Relaxed structures from a DFT study of the etch step (*O)SiF3 + HF(g) + NH3(g) → *OH + NH3(g) + SiF4(g) (HF breaking the last Si-O back bond, with NH3 as the proton's relay; once the site has reacted with 1 HF) on amorphous SiO2 with 4.1 OH per nm²

They can include metastable forms and reference structures, such as a clean host or a free molecule. Learned potentials proposed many of the starting structures, and made any amorphous part.

A slab (F4H15NO58Si29), relaxed in r2SCAN+rVV10 with the first 34 atoms held:
107
Lattice="12.0481 0 0 -0.1842 12.0409 0 0 0 27.5" pbc="T T F"
H 6.495 8.504 6
H 1.397 2.37 6.221
H 5.891 4.253 6.189
H 11.44 11.547 6.235
O 0.269 11.591 6.618
O 0.771 2.226 6.933
O 8.161 3.645 7.092
H 10.633 4.226 7.212
Si 6.606 3.958 7.436
Si 6.571 8.685 7.449
Si 0.771 0.764 7.654
O 7.192 10.182 7.743
H 2.94 4.14 7.884
Si 9.444 3.98 8.027
O 5.941 2.668 8.148
O 7.549 7.546 8.092
O 5.076 8.57 8.086
O 2.237 0.405 8.21
O 6.488 5.182 8.481
O 9.145 0.083 8.704
O 11.695 0.874 8.784
O 9.067 5.368 8.81
O 3.884 10.753 8.875
O 9.703 2.679 8.951
Si 7.654 6.183 8.968
Si 7.948 10.878 9
Si 3.326 0.06 9.347
Si 10.2 1.178 9.301
Si 4.285 9.267 9.312
O 8.806 9.659 9.647
O 2.968 8.441 9.835
O 6.863 11.426 10.101
O 5.329 9.28 10.562
O 2.308 11.819 10.685
Si 3.014 4.295 9.33
O 3.006 5.89 9.464
O 4.47 1.165 9.662
Si 5.361 2.516 9.662
O 4.384 3.748 9.989
O 1.808 3.579 10.147
O 7.293 6.481 10.501
Si 2.841 7.022 10.574
O 6.545 2.626 10.781
O 10.338 1.104 10.904
Si 9.17 9.464 11.226
O 1.391 6.786 11.269
O 10.651 10.002 11.522
O 11.736 3.282 11.554
O 4.122 7.032 11.581
Si 1.308 3.315 11.668
O 8.989 7.951 11.745
Si 7.093 11.496 11.714
O 9.053 3.204 11.782
Si 10.464 2.366 11.917
Si 4.972 8.39 11.918
Si 7.61 2.447 11.985
Si 7.649 7.055 11.966
Si 1.994 0.28 12.133
O 7.954 0.875 12.063
O 8.139 10.346 12.098
O 1.944 1.914 12.22
O 0.311 11.796 12.355
O 6.399 7.938 12.533
O 1.714 4.579 12.626
Si 1.174 6.121 12.742
O 5.839 11.36 12.729
H 8.578 5.216 12.813
Si 11.399 10.595 12.822
O 4.002 9.26 12.87
O 7.903 5.87 13.028
O 2.731 11.611 13.263
O 10.716 1.832 13.41
O 11.722 6.118 13.374
O 0.204 9.352 13.4
O 7.126 2.86 13.476
O 1.954 7.196 13.692
O 10.361 11.271 13.893
Si 3.368 10.28 13.956
Si 1.151 8.456 14.373
Si 5.925 11.389 14.387
Si 10.237 0.722 14.482
Si 7.337 1.968 14.833
H 7.329 9.683 14.844
O 6.16 0.873 14.898
O 8.729 1.121 14.87
O 2.282 9.495 14.88
O 4.547 10.756 14.934
Si 11.399 6.378 14.975
O 7.221 10.634 14.955
O 9.811 6.679 15.092
F 7.609 7.945 15.224
O 0.155 7.743 15.432
O 11.82 5.103 15.836
H 11.983 0.678 15.906
O 11.051 0.905 15.89
Si 8.481 6.827 15.932
F 7.517 5.583 15.95
H 7.391 3.841 16.086
O 7.246 2.888 16.15
H 11.102 4.846 16.479
F 9.764 4.71 17.235
H 10.099 1.806 17.345
F 8.699 7.333 17.394
H 8.519 2.204 17.634
H 9.65 3.547 17.613
N 9.482 2.403 17.901
H 9.619 2.222 18.887

A slab (F4H15NO58Si29), relaxed in r2SCAN+rVV10 with the first 34 atoms held:
107
Lattice="12.0481 0 0 -0.1842 12.0409 0 0 0 27.5" pbc="T T F"
H 6.495 8.504 6
H 1.397 2.37 6.221
H 5.891 4.253 6.189
H 11.44 11.547 6.235
O 0.269 11.591 6.618
O 0.771 2.226 6.933
O 8.161 3.645 7.092
H 10.633 4.226 7.212
Si 6.606 3.958 7.436
Si 6.571 8.685 7.449
Si 0.771 0.764 7.654
O 7.192 10.182 7.743
H 2.94 4.14 7.884
Si 9.444 3.98 8.027
O 5.941 2.668 8.148
O 7.549 7.546 8.092
O 5.076 8.57 8.086
O 2.237 0.405 8.21
O 6.488 5.182 8.481
O 9.145 0.083 8.704
O 11.695 0.874 8.784
O 9.067 5.368 8.81
O 3.884 10.753 8.875
O 9.703 2.679 8.951
Si 7.654 6.183 8.968
Si 7.948 10.878 9
Si 3.326 0.06 9.347
Si 10.2 1.178 9.301
Si 4.285 9.267 9.312
O 8.806 9.659 9.647
O 2.968 8.441 9.835
O 6.863 11.426 10.101
O 5.329 9.28 10.562
O 2.308 11.819 10.685
Si 3.032 4.297 9.328
O 3.043 5.892 9.465
O 4.471 1.162 9.657
Si 5.366 2.507 9.658
O 4.396 3.743 9.994
O 1.821 3.589 10.14
O 7.29 6.454 10.506
Si 2.847 7.023 10.571
O 6.56 2.603 10.76
O 10.359 1.117 10.902
O 1.384 6.762 11.241
Si 9.157 9.466 11.231
O 11.741 3.311 11.526
O 4.106 7.051 11.604
O 10.623 10.013 11.561
Si 1.311 3.31 11.653
O 8.994 7.941 11.711
Si 7.091 11.513 11.714
O 9.058 3.22 11.76
Si 10.475 2.385 11.907
Si 4.983 8.396 11.931
O 8.01 0.869 12.032
Si 7.629 2.433 11.959
Si 7.664 7.04 11.96
Si 1.979 0.27 12.134
O 8.087 10.313 12.109
O 1.931 1.908 12.208
O 0.302 11.78 12.353
O 6.408 7.91 12.53
O 1.729 4.57 12.626
H 8.552 5.15 12.745
Si 1.176 6.109 12.715
O 5.841 11.458 12.742
O 4.062 9.281 12.913
Si 11.357 10.628 12.867
O 7.973 5.868 13.028
O 2.724 11.6 13.249
O 10.736 1.894 13.404
O 7.113 2.84 13.432
O 11.728 6.032 13.383
O 0.125 9.369 13.488
O 1.91 7.217 13.66
O 10.3 11.339 13.877
Si 3.379 10.302 13.977
H 7.667 10.049 14.336
Si 1.128 8.469 14.389
Si 5.921 11.468 14.406
Si 10.312 0.8 14.535
F 8.447 8.222 14.591
Si 7.396 2.023 14.832
O 8.78 1.197 14.9
O 2.292 9.479 14.871
O 7.172 10.613 14.935
O 4.529 10.856 14.948
O 6.205 0.939 14.969
Si 11.542 6.254 15.004
O 9.963 6.258 15.353
H 0.317 4.187 15.451
O 0.164 7.678 15.45
Si 8.684 7.136 15.701
O 11.312 0.957 15.762
H 6.939 3.961 15.816
O 0.163 5.047 15.851
F 7.42 6.222 15.857
O 7.394 3.137 16.015
H 11.031 1.082 16.704
F 8.875 7.881 17.062
H 8.978 3.7 17.2
H 10.51 4.322 17.292
N 9.811 3.774 17.783
H 10.271 2.47 18.03
F 10.6 1.48 18.144
H 9.565 4.262 18.635

A slab (F4H15NO58Si29), relaxed in r2SCAN+rVV10 with the first 34 atoms held:
107
Lattice="12.0481 0 0 -0.1842 12.0409 0 0 0 27.5" pbc="T T F"
H 6.495 8.504 6
H 1.397 2.37 6.221
H 5.891 4.253 6.189
H 11.44 11.547 6.235
O 0.269 11.591 6.618
O 0.771 2.226 6.933
O 8.161 3.645 7.092
H 10.633 4.226 7.212
Si 6.606 3.958 7.436
Si 6.571 8.685 7.449
Si 0.771 0.764 7.654
O 7.192 10.182 7.743
H 2.94 4.14 7.884
Si 9.444 3.98 8.027
O 5.941 2.668 8.148
O 7.549 7.546 8.092
O 5.076 8.57 8.086
O 2.237 0.405 8.21
O 6.488 5.182 8.481
O 9.145 0.083 8.704
O 11.695 0.874 8.784
O 9.067 5.368 8.81
O 3.884 10.753 8.875
O 9.703 2.679 8.951
Si 7.654 6.183 8.968
Si 7.948 10.878 9
Si 3.326 0.06 9.347
Si 10.2 1.178 9.301
Si 4.285 9.267 9.312
O 8.806 9.659 9.647
O 2.968 8.441 9.835
O 6.863 11.426 10.101
O 5.329 9.28 10.562
O 2.308 11.819 10.685
Si 3.017 4.292 9.33
O 3.009 5.886 9.481
O 4.472 1.164 9.661
Si 5.364 2.515 9.662
O 4.386 3.746 9.99
O 1.809 3.568 10.138
O 7.284 6.452 10.504
Si 2.846 7.027 10.581
O 6.55 2.634 10.775
O 10.364 1.117 10.902
Si 9.163 9.47 11.228
O 1.391 6.788 11.276
O 10.641 9.995 11.547
O 11.737 3.306 11.552
O 4.115 7.051 11.601
Si 1.309 3.302 11.657
O 8.991 7.946 11.699
Si 7.096 11.519 11.711
O 9.059 3.219 11.79
Si 10.471 2.377 11.919
Si 4.989 8.396 11.931
O 8.005 0.882 11.989
Si 7.618 2.444 11.977
Si 7.663 7.045 11.952
Si 1.988 0.267 12.134
O 8.122 10.345 12.112
O 1.93 1.901 12.216
O 0.314 11.763 12.347
O 6.417 7.924 12.527
O 1.737 4.564 12.616
Si 1.189 6.096 12.733
H 8.591 5.195 12.796
Si 11.403 10.579 12.844
O 5.862 11.454 12.758
O 4.057 9.279 12.909
O 7.982 5.902 13.04
O 2.726 11.594 13.255
O 10.744 1.852 13.41
O 11.732 6.051 13.388
O 0.189 9.317 13.425
O 7.112 2.807 13.463
O 1.945 7.168 13.706
O 10.385 11.263 13.917
Si 3.379 10.293 13.977
Si 1.161 8.442 14.382
H 7.891 10.395 14.45
Si 5.91 11.443 14.422
Si 10.293 0.729 14.493
F 9.059 8.678 14.525
O 8.722 1.004 14.737
Si 7.406 1.957 14.841
O 2.299 9.47 14.882
O 6.177 0.914 14.987
Si 11.5 6.29 14.995
O 7.078 10.47 14.957
O 4.517 10.838 14.964
O 9.905 6.367 15.302
O 0.168 7.693 15.45
F 7.371 7.024 15.575
Si 8.841 7.529 15.569
O 11.14 0.875 15.855
O 0.065 5.098 15.897
H 11.58 4.286 15.958
O 7.527 2.954 16.094
H 10.928 1.671 16.366
H 8.44 3.13 16.379
F 10.181 3.351 16.757
F 9.115 8.093 17.018
H 10.218 4.24 17.544
H 11.278 5.592 18.082
H 9.672 5.931 18.12
N 10.361 5.207 18.295
H 10.323 4.949 19.275

A slab (F4H15NO58Si29), relaxed in r2SCAN+rVV10 with the first 34 atoms held:
107
Lattice="12.0481 0 0 -0.1842 12.0409 0 0 0 27.5" pbc="T T F"
H 6.495 8.504 6
H 1.397 2.37 6.221
H 5.891 4.253 6.189
H 11.44 11.547 6.235
O 0.269 11.591 6.618
O 0.771 2.226 6.933
O 8.161 3.645 7.092
H 10.633 4.226 7.212
Si 6.606 3.958 7.436
Si 6.571 8.685 7.449
Si 0.771 0.764 7.654
O 7.192 10.182 7.743
H 2.94 4.14 7.884
Si 9.444 3.98 8.027
O 5.941 2.668 8.148
O 7.549 7.546 8.092
O 5.076 8.57 8.086
O 2.237 0.405 8.21
O 6.488 5.182 8.481
O 9.145 0.083 8.704
O 11.695 0.874 8.784
O 9.067 5.368 8.81
O 3.884 10.753 8.875
O 9.703 2.679 8.951
Si 7.654 6.183 8.968
Si 7.948 10.878 9
Si 3.326 0.06 9.347
Si 10.2 1.178 9.301
Si 4.285 9.267 9.312
O 8.806 9.659 9.647
O 2.968 8.441 9.835
O 6.863 11.426 10.101
O 5.329 9.28 10.562
O 2.308 11.819 10.685
Si 3.019 4.292 9.329
O 3.012 5.886 9.466
O 4.468 1.164 9.66
Si 5.36 2.512 9.656
O 4.388 3.745 9.993
O 1.813 3.569 10.141
O 7.299 6.436 10.515
Si 2.848 7.022 10.571
O 6.556 2.613 10.756
O 10.348 1.109 10.904
Si 9.172 9.463 11.225
O 1.389 6.788 11.254
O 11.739 3.293 11.546
O 10.642 10.018 11.546
O 4.121 7.034 11.585
Si 1.311 3.305 11.66
O 9.009 7.934 11.673
Si 7.095 11.488 11.719
O 9.05 3.206 11.782
Si 10.466 2.376 11.908
Si 4.988 8.385 11.92
O 7.976 0.867 12.048
Si 7.612 2.434 11.96
Si 7.677 7.054 11.961
Si 1.99 0.267 12.137
O 8.131 10.33 12.098
O 1.938 1.905 12.223
O 0.31 11.783 12.367
O 6.417 7.926 12.513
O 1.725 4.575 12.616
Si 1.166 6.113 12.715
O 5.855 11.381 12.755
H 8.659 5.266 12.852
O 4.027 9.254 12.884
Si 11.39 10.593 12.851
O 7.981 5.916 13.07
O 2.729 11.593 13.262
O 10.722 1.859 13.407
O 7.077 2.837 13.434
O 11.72 6.083 13.366
O 0.189 9.345 13.428
O 1.939 7.176 13.691
O 10.384 11.296 13.939
Si 3.376 10.27 13.963
Si 1.139 8.442 14.381
Si 5.942 11.369 14.419
Si 10.252 0.752 14.488
F 9.375 8.056 14.55
Si 7.334 1.98 14.802
O 6.192 0.861 14.942
O 8.743 1.174 14.862
O 2.286 9.47 14.878
O 4.537 10.772 14.948
Si 11.546 6.254 15.008
H 7.248 9.6 14.997
O 7.211 10.572 14.971
O 0.165 7.695 15.447
F 7.233 7.841 15.35
O 10.036 5.986 15.46
Si 8.655 7.054 15.63
H 7.175 3.974 15.842
O 0.3 5.036 15.762
H 1.258 5.073 15.785
O 11.076 1.029 15.877
O 7.323 3.033 16.04
F 7.787 5.684 15.964
H 11.843 0.485 16.064
H 9.996 4.544 16.317
H 10.578 2.942 16.524
H 8.945 3.293 16.741
N 9.914 3.645 16.863
F 9.006 7.633 17.073
H 10.102 3.839 17.841

A slab (H12O58Si28), relaxed in r2SCAN+rVV10 with the first 34 atoms held:
98
Lattice="12.0481 0 0 -0.1842 12.0409 0 0 0 27.5" pbc="T T F"
H 6.495 8.504 6
H 1.397 2.37 6.221
H 5.891 4.253 6.189
H 11.44 11.547 6.235
O 0.269 11.591 6.618
O 0.771 2.226 6.933
O 8.161 3.645 7.092
H 10.633 4.226 7.212
Si 6.606 3.958 7.436
Si 6.571 8.685 7.449
Si 0.771 0.764 7.654
O 7.192 10.182 7.743
H 2.94 4.14 7.884
Si 9.444 3.98 8.027
O 5.941 2.668 8.148
O 7.549 7.546 8.092
O 5.076 8.57 8.086
O 2.237 0.405 8.21
O 6.488 5.182 8.481
O 9.145 0.083 8.704
O 11.695 0.874 8.784
O 9.067 5.368 8.81
O 3.884 10.753 8.875
O 9.703 2.679 8.951
Si 7.654 6.183 8.968
Si 7.948 10.878 9
Si 3.326 0.06 9.347
Si 10.2 1.178 9.301
Si 4.285 9.267 9.312
O 8.806 9.659 9.647
O 2.968 8.441 9.835
O 6.863 11.426 10.101
O 5.329 9.28 10.562
O 2.308 11.819 10.685
Si 3.019 4.303 9.332
O 3.029 5.897 9.473
O 4.472 1.162 9.658
Si 5.36 2.513 9.661
O 4.387 3.746 9.99
O 1.809 3.604 10.155
O 7.291 6.448 10.509
Si 2.846 7.027 10.584
O 6.54 2.614 10.784
O 10.341 1.114 10.902
Si 9.175 9.47 11.224
O 1.398 6.788 11.276
O 11.725 3.299 11.528
O 10.652 10.003 11.521
O 4.121 7.05 11.6
Si 1.295 3.326 11.669
O 8.987 7.952 11.72
Si 7.096 11.505 11.709
O 9.041 3.219 11.773
Si 10.46 2.381 11.907
Si 4.978 8.403 11.932
O 7.994 0.868 12.032
Si 7.613 2.43 11.98
Si 7.654 7.058 11.952
Si 1.987 0.287 12.132
O 8.133 10.341 12.109
O 1.937 1.924 12.209
O 0.299 11.813 12.334
O 6.409 7.928 12.532
O 1.675 4.585 12.647
H 8.487 5.128 12.715
Si 1.145 6.132 12.748
O 5.853 11.409 12.734
Si 11.411 10.601 12.817
O 4.035 9.284 12.896
O 7.975 5.886 13.032
O 11.672 6.157 13.324
O 2.72 11.61 13.257
O 10.718 1.86 13.398
O 0.243 9.366 13.367
O 7.133 2.811 13.476
O 1.93 7.187 13.714
O 10.351 11.262 13.873
Si 3.373 10.302 13.975
H 8.999 6.692 14.353
Si 1.153 8.473 14.378
H 7.905 10.276 14.374
Si 5.939 11.384 14.397
Si 10.319 0.725 14.483
Si 7.421 1.941 14.846
Si 11.166 6.602 14.834
O 9.68 7.215 14.807
O 8.784 1.064 14.86
O 2.3 9.489 14.889
O 7.117 10.416 14.907
O 4.537 10.817 14.949
O 6.231 0.857 14.95
O 0.106 7.787 15.409
O 11.3 5.246 15.723
O 11.294 0.803 15.767
O 7.485 2.963 16.091
H 6.907 3.729 16.074
H 11.338 1.632 16.247
H 10.98 5.291 16.627

A slab (H12O58Si28), relaxed in r2SCAN+rVV10 with the first 34 atoms held:
98
Lattice="12.0481 0 0 -0.1842 12.0409 0 0 0 27.5" pbc="T T F"
H 6.495 8.504 6
H 1.397 2.37 6.221
H 5.891 4.253 6.189
H 11.44 11.547 6.235
O 0.269 11.591 6.618
O 0.771 2.226 6.933
O 8.161 3.645 7.092
H 10.633 4.226 7.212
Si 6.606 3.958 7.436
Si 6.571 8.685 7.449
Si 0.771 0.764 7.654
O 7.192 10.182 7.743
H 2.94 4.14 7.884
Si 9.444 3.98 8.027
O 5.941 2.668 8.148
O 7.549 7.546 8.092
O 5.076 8.57 8.086
O 2.237 0.405 8.21
O 6.488 5.182 8.481
O 9.145 0.083 8.704
O 11.695 0.874 8.784
O 9.067 5.368 8.81
O 3.884 10.753 8.875
O 9.703 2.679 8.951
Si 7.654 6.183 8.968
Si 7.948 10.878 9
Si 3.326 0.06 9.347
Si 10.2 1.178 9.301
Si 4.285 9.267 9.312
O 8.806 9.659 9.647
O 2.968 8.441 9.835
O 6.863 11.426 10.101
O 5.329 9.28 10.562
O 2.308 11.819 10.685
Si 3.019 4.304 9.333
O 3.029 5.898 9.474
O 4.472 1.162 9.658
Si 5.36 2.512 9.661
O 4.387 3.746 9.99
O 1.81 3.607 10.158
O 7.288 6.443 10.51
Si 2.845 7.027 10.586
O 6.54 2.613 10.786
O 10.34 1.112 10.902
Si 9.178 9.467 11.222
O 1.396 6.788 11.276
O 11.723 3.298 11.527
O 10.657 9.995 11.516
O 4.12 7.05 11.601
Si 1.293 3.328 11.67
O 8.986 7.948 11.71
Si 7.1 11.501 11.709
O 9.042 3.216 11.775
Si 10.46 2.379 11.908
Si 7.651 7.059 11.95
Si 4.977 8.404 11.932
O 7.995 0.866 12.033
Si 7.614 2.428 11.981
Si 1.987 0.289 12.132
O 8.138 10.339 12.108
O 1.936 1.925 12.21
O 0.299 11.813 12.331
O 6.408 7.931 12.53
O 1.666 4.587 12.651
H 8.488 5.139 12.741
O 5.858 11.403 12.737
Si 1.142 6.137 12.751
Si 11.415 10.598 12.811
O 4.034 9.286 12.894
O 7.969 5.898 13.043
O 11.668 6.17 13.325
O 2.722 11.614 13.258
O 10.722 1.857 13.399
O 0.253 9.367 13.361
O 7.136 2.806 13.479
O 1.933 7.188 13.715
O 10.35 11.256 13.864
Si 3.374 10.305 13.975
H 8.979 6.801 14.335
Si 1.159 8.477 14.378
H 7.92 10.273 14.395
Si 5.945 11.374 14.398
Si 10.325 0.718 14.48
O 9.68 7.33 14.75
Si 7.428 1.933 14.847
Si 11.137 6.647 14.817
O 8.792 1.058 14.862
O 2.304 9.492 14.892
O 7.116 10.396 14.908
O 4.541 10.815 14.95
O 6.241 0.847 14.953
O 0.109 7.795 15.408
O 11.178 5.294 15.716
O 11.304 0.778 15.761
O 7.486 2.957 16.092
H 6.898 3.714 16.075
H 11.348 1.591 16.266
H 10.755 5.334 16.576

A slab (H12O58Si28), relaxed in r2SCAN+rVV10 with the first 34 atoms held:
98
Lattice="12.0481 0 0 -0.1842 12.0409 0 0 0 27.5" pbc="T T F"
H 6.495 8.504 6
H 1.397 2.37 6.221
H 5.891 4.253 6.189
H 11.44 11.547 6.235
O 0.269 11.591 6.618
O 0.771 2.226 6.933
O 8.161 3.645 7.092
H 10.633 4.226 7.212
Si 6.606 3.958 7.436
Si 6.571 8.685 7.449
Si 0.771 0.764 7.654
O 7.192 10.182 7.743
H 2.94 4.14 7.884
Si 9.444 3.98 8.027
O 5.941 2.668 8.148
O 7.549 7.546 8.092
O 5.076 8.57 8.086
O 2.237 0.405 8.21
O 6.488 5.182 8.481
O 9.145 0.083 8.704
O 11.695 0.874 8.784
O 9.067 5.368 8.81
O 3.884 10.753 8.875
O 9.703 2.679 8.951
Si 7.654 6.183 8.968
Si 7.948 10.878 9
Si 3.326 0.06 9.347
Si 10.2 1.178 9.301
Si 4.285 9.267 9.312
O 8.806 9.659 9.647
O 2.968 8.441 9.835
O 6.863 11.426 10.101
O 5.329 9.28 10.562
O 2.308 11.819 10.685
Si 3.024 4.299 9.331
O 3.018 5.894 9.472
O 4.47 1.165 9.661
Si 5.367 2.513 9.665
O 4.392 3.749 9.989
O 1.819 3.596 10.159
O 7.277 6.473 10.503
Si 2.848 7.026 10.579
O 6.541 2.616 10.791
O 10.361 1.091 10.9
Si 9.172 9.461 11.223
O 1.396 6.79 11.277
O 11.734 3.284 11.53
O 10.653 9.994 11.519
O 4.119 7.044 11.597
Si 1.299 3.313 11.667
O 8.988 7.953 11.739
Si 7.098 11.511 11.706
O 9.06 3.182 11.757
Si 10.465 2.365 11.904
Si 4.981 8.399 11.924
O 7.988 0.87 12.032
Si 7.626 2.445 11.984
Si 7.655 7.04 11.962
Si 1.998 0.281 12.136
O 8.138 10.347 12.111
O 1.942 1.916 12.22
O 0.319 11.785 12.352
O 6.411 7.951 12.521
O 1.678 4.576 12.652
Si 1.158 6.124 12.741
O 5.853 11.397 12.733
Si 11.41 10.587 12.815
O 4.02 9.273 12.883
O 7.948 5.833 12.975
O 2.741 11.614 13.263
O 10.751 1.84 13.395
O 11.693 6.139 13.359
O 0.217 9.335 13.384
O 7.129 2.781 13.487
H 8.562 6.057 13.693
O 1.941 7.174 13.718
O 10.357 11.244 13.883
Si 3.384 10.296 13.966
H 7.836 10.203 14.186
Si 1.165 8.465 14.372
Si 5.954 11.356 14.39
Si 10.326 0.724 14.475
Si 7.427 1.913 14.846
O 9.687 7.022 14.775
O 8.787 1.024 14.851
Si 11.241 6.537 14.885
O 2.298 9.492 14.883
O 7.161 10.384 14.851
O 6.251 0.811 14.981
O 4.556 10.779 14.95
O 0.144 7.762 15.435
H 9.279 7.399 15.558
O 11.311 0.948 15.742
O 11.256 5.281 15.896
H 7.075 3.798 15.954
O 7.459 2.931 16.097
H 0.008 4.782 16.067
H 11.214 0.385 16.51
